Relaxed surfaces of TiSi2 (Fddd)

Miller indices refer to the conventional cell with roughly a = 4.8 Å, b = 8.3 Å, c = 8.6 Å. A slab's termination, or an adsorbate's site, needn't be the most stable one. Unless it was free, the lattice is the bulk crystal's, which may come from another functional.

A (131) slab (16 Si and 8 Ti atoms), relaxed in RPBE:
24
Lattice="4.9361 0 0 -1.3806 7.572 0 0 0 22.2883" pbc="T T F"
Ti 0.079 1.119 7.443
Si 1.213 3.678 7.386
Si 2.381 6.155 7.415
Si -0.083 6.45 7.913
Si 2.532 1.58 8.005
Ti 3.704 3.973 7.999
Si 3.803 0.041 9.622
Si 0.09 2.647 9.733
Ti 1.224 5.15 9.702
Ti 1.33 0.453 10.218
Si 2.538 2.965 10.228
Si 3.697 5.534 10.281
Si 0.053 4.146 12.007
Ti 3.801 1.655 12.07
Si 1.213 6.714 12.061
Ti 2.527 4.53 12.586
Si -1.276 7.032 12.555
Si 1.329 2.067 12.666
Si 2.599 0.528 14.283
Ti 0.047 5.707 14.289
Si 3.834 3.23 14.375
Ti 0.117 0.988 14.846
Si 1.37 3.524 14.873
Si 2.538 6.001 14.903

A (131) slab with O added as an adsorbate (1 O, 32 Si and 16 Ti atoms), relaxed in RPBE with the first 24 atoms held:
49
Lattice="3.5554 7.572 0 -6.3167 7.572 0 0 0 22.2883" pbc="T T F"
Si 1.213 3.678 6.136
Si -0.168 11.25 6.136
Ti 0.079 1.119 6.193
Si -2.556 6.155 6.165
Si 2.381 6.155 6.165
Ti -1.302 8.691 6.193
Ti -1.232 3.973 6.749
Si -5.019 6.45 6.663
Si -0.083 6.45 6.663
Ti -2.613 11.545 6.749
Si -3.784 9.152 6.755
Si 1.152 9.152 6.755
Si -2.514 7.612 8.372
Si 2.422 7.612 8.372
Si 0.09 2.647 8.483
Ti -3.712 5.15 8.452
Ti 1.224 5.15 8.452
Si -1.29 10.219 8.483
Si -2.398 2.965 8.978
Si -1.239 5.534 9.031
Ti -4.986 8.025 8.968
Ti -0.05 8.025 8.968
Si -3.778 10.537 8.978
Si -2.619 13.105 9.031
Si -1.319 11.718 10.748
Ti -1.127 1.67 10.813
Si 0.061 4.164 10.769
Si -3.723 6.717 10.81
Si 1.228 6.712 10.791
Ti -2.516 9.237 10.816
Si -1.256 7.041 11.278
Si -2.649 14.623 11.31
Ti -2.398 4.54 11.368
Si -4.981 9.653 11.414
Si -0.05 9.655 11.418
Ti -3.768 12.107 11.354
Si 1.262 8.135 12.957
Ti -1.376 13.254 13.023
Si -1.137 3.18 13.14
Ti 0.017 5.759 13.132
Si -3.736 8.14 13.051
Si -2.49 10.771 13.168
Ti 0.115 1.003 13.612
Si 1.362 3.537 13.613
Si -2.569 5.972 13.58
Ti -1.222 8.459 13.616
Si 2.538 6.018 13.681
Si -0.064 11.058 13.7
O -1.28 6.569 14.536

A (131) slab with O added as an adsorbate (1 O, 32 Si and 16 Ti atoms), relaxed in RPBE with the first 24 atoms held:
49
Lattice="3.5554 7.572 0 -6.3167 7.572 0 0 0 22.2883" pbc="T T F"
Si 1.213 3.678 6.136
Si -0.168 11.25 6.136
Ti 0.079 1.119 6.193
Si -2.556 6.155 6.165
Si 2.381 6.155 6.165
Ti -1.302 8.691 6.193
Ti -1.232 3.973 6.749
Si -5.019 6.45 6.663
Si -0.083 6.45 6.663
Ti -2.613 11.545 6.749
Si -3.784 9.152 6.755
Si 1.152 9.152 6.755
Si -2.514 7.612 8.372
Si 2.422 7.612 8.372
Si 0.09 2.647 8.483
Ti -3.712 5.15 8.452
Ti 1.224 5.15 8.452
Si -1.29 10.219 8.483
Si -2.398 2.965 8.978
Si -1.239 5.534 9.031
Ti -4.986 8.025 8.968
Ti -0.05 8.025 8.968
Si -3.778 10.537 8.978
Si -2.619 13.105 9.031
Ti -1.136 1.646 10.798
Si 0.058 4.142 10.765
Si -3.719 6.713 10.794
Si 1.211 6.726 10.826
Ti -2.51 9.23 10.81
Si -1.34 11.719 10.764
Ti -2.422 4.536 11.299
Si -1.262 7.024 11.314
Si -2.65 14.597 11.305
Si -4.987 9.638 11.442
Si -0.041 9.616 11.399
Ti -3.796 12.103 11.355
Ti 0.068 5.683 13.047
Si -3.678 8.042 12.951
Ti -1.333 13.262 13.049
Si -1.107 3.279 13.052
Si 1.223 8.118 13.119
Si -2.568 10.753 13.191
Si 2.542 6.045 13.646
Ti -1.263 8.561 13.602
Si -0.007 11.085 13.567
Ti 0.18 1.052 13.703
Si -2.377 5.951 13.687
Si 1.352 3.591 13.933
O 0.968 2.251 14.927
